Relaxed structures: Sr2HgO2Cl2

In Sr2HgO2Cl2, every Sr atom was replaced by Ca or Ba. Each began in the structure of Sr2HgO2Cl2, and the atoms and the lattice relaxed within its symmetry.

Sr2HgO2Cl2 (C2/m), relaxed in r2SCAN-L (VASP):
{"group": "C2/m", "cell": {"a": 12.058, "b": 3.987, "c": 7.575, "beta": 121.08}, "sites": [["Cl", "4i", 0.0888, 0.5, 0.3878], ["Hg", "2a", 0, 0, 0], ["O", "4i", 0.1848, 0, 0.0643], ["Sr", "4i", 0.1978, 0, 0.7496]]}

Sr2HgO2Cl2 (C2/m), relaxed in LDA (SIESTA):
{"group": "C2/m", "cell": {"a": 11.7, "b": 3.888, "c": 7.395, "beta": 121.71}, "sites": [["Cl", "4i", 0.0781, 0.5, 0.3703], ["Hg", "2a", 0, 0, 0], ["O", "4i", 0.189, 0, 0.0709], ["Sr", "4i", 0.1911, 0, 0.7468]]}

Ca2HgO2Cl2 (C2/m), relaxed in PBEsol (our DFT code):
{"group": "C2/m", "cell": {"a": 12.55, "b": 3.752, "c": 6.699, "beta": 116.12}, "sites": [["Ca", "4i", 0.2335, 0, 0.7695], ["Cl", "4i", 0.1146, 0.5, 0.4363], ["Hg", "2a", 0, 0, 0], ["O", "4i", 0.1668, 0, 0.0355]]}

Ca2HgO2Cl2 (C2/m), relaxed in r2SCAN-L (VASP):
{"group": "C2/m", "cell": {"a": 12.777, "b": 3.768, "c": 6.685, "beta": 115.09}, "sites": [["Ca", "4i", 0.2355, 0, 0.7698], ["Cl", "4i", 0.117, 0.5, 0.4441], ["Hg", "2a", 0, 0, 0], ["O", "4i", 0.1666, 0, 0.0351]]}

Ca2HgO2Cl2 (C2/m), relaxed in LDA (SIESTA):
{"group": "C2/m", "cell": {"a": 12.333, "b": 3.705, "c": 6.672, "beta": 118.78}, "sites": [["Ca", "4i", 0.2258, 0, 0.7649], ["Cl", "4i", 0.1055, 0.5, 0.4115], ["Hg", "2a", 0, 0, 0], ["O", "4i", 0.1733, 0, 0.043]]}

Ba2HgO2Cl2 (C2/m), relaxed in PBEsol (our DFT code) (doubtful: two programs disagree under PBEsol):
{"group": "C2/m", "cell": {"a": 11.868, "b": 4.17, "c": 7.903, "beta": 120.76}, "sites": [["Ba", "4i", 0.1902, 0, 0.7442], ["Cl", "4i", 0.0747, 0.5, 0.365], ["Hg", "2a", 0, 0, 0], ["O", "4i", 0.1855, 0, 0.0693]]}

Ba2HgO2Cl2 (C2/m), relaxed in r2SCAN-L (VASP):
{"group": "C2/m", "cell": {"a": 12.037, "b": 4.201, "c": 7.983, "beta": 120.88}, "sites": [["Ba", "4i", 0.1897, 0, 0.7438], ["Cl", "4i", 0.0755, 0.5, 0.3661], ["Hg", "2a", 0, 0, 0], ["O", "4i", 0.1867, 0, 0.0702]]}

Ba2HgO2Cl2 (C2/m), relaxed in LDA (SIESTA):
{"group": "C2/m", "cell": {"a": 11.817, "b": 4.135, "c": 7.62, "beta": 120.95}, "sites": [["Ba", "4i", 0.1901, 0, 0.7391], ["Cl", "4i", 0.0668, 0.5, 0.3499], ["Hg", "2a", 0, 0, 0], ["O", "4i", 0.1876, 0, 0.0729]]}

Ba2HgO2Cl2 (C2/m), held on the lattice of Sr2HgO2Cl2, relaxed in r2SCAN (our DFT code):
{"group": "C2/m", "cell": {"a": 11.92, "b": 3.976, "c": 7.658, "beta": 121.51}, "sites": [["Ba", "4i", 0.183, 0, 0.7343], ["Cl", "4i", 0.0739, 0.5, 0.3577], ["Hg", "2a", 0, 0, 0], ["O", "4i", 0.1847, 0, 0.0702]]}

Ba2HgO2Cl2 (C2/m), held on the lattice of Sr2HgO2Cl2, relaxed in PBEsol (our DFT code):
{"group": "C2/m", "cell": {"a": 11.874, "b": 3.956, "c": 7.508, "beta": 121.1}, "sites": [["Ba", "4i", 0.1839, 0, 0.7331], ["Cl", "4i", 0.0721, 0.5, 0.3563], ["Hg", "2a", 0, 0, 0], ["O", "4i", 0.1849, 0, 0.0717]]}

Ba2HgO2Cl2 (C2/m), held on the lattice of Sr2HgO2Cl2, relaxed in r2SCAN-L (VASP):
{"group": "C2/m", "cell": {"a": 12.051, "b": 3.984, "c": 7.589, "beta": 121.2}, "sites": [["Ba", "4i", 0.1839, 0, 0.7334], ["Cl", "4i", 0.0729, 0.5, 0.3578], ["Hg", "2a", 0, 0, 0], ["O", "4i", 0.1857, 0, 0.072]]}

Ba2HgO2Cl2 (C2/m), held on the lattice of Sr2HgO2Cl2, relaxed in LDA (SIESTA):
{"group": "C2/m", "cell": {"a": 11.7, "b": 3.888, "c": 7.395, "beta": 121.7}, "sites": [["Ba", "4i", 0.1814, 0, 0.7282], ["Cl", "4i", 0.068, 0.5, 0.3453], ["Hg", "2a", 0, 0, 0], ["O", "4i", 0.1882, 0, 0.0723]]}
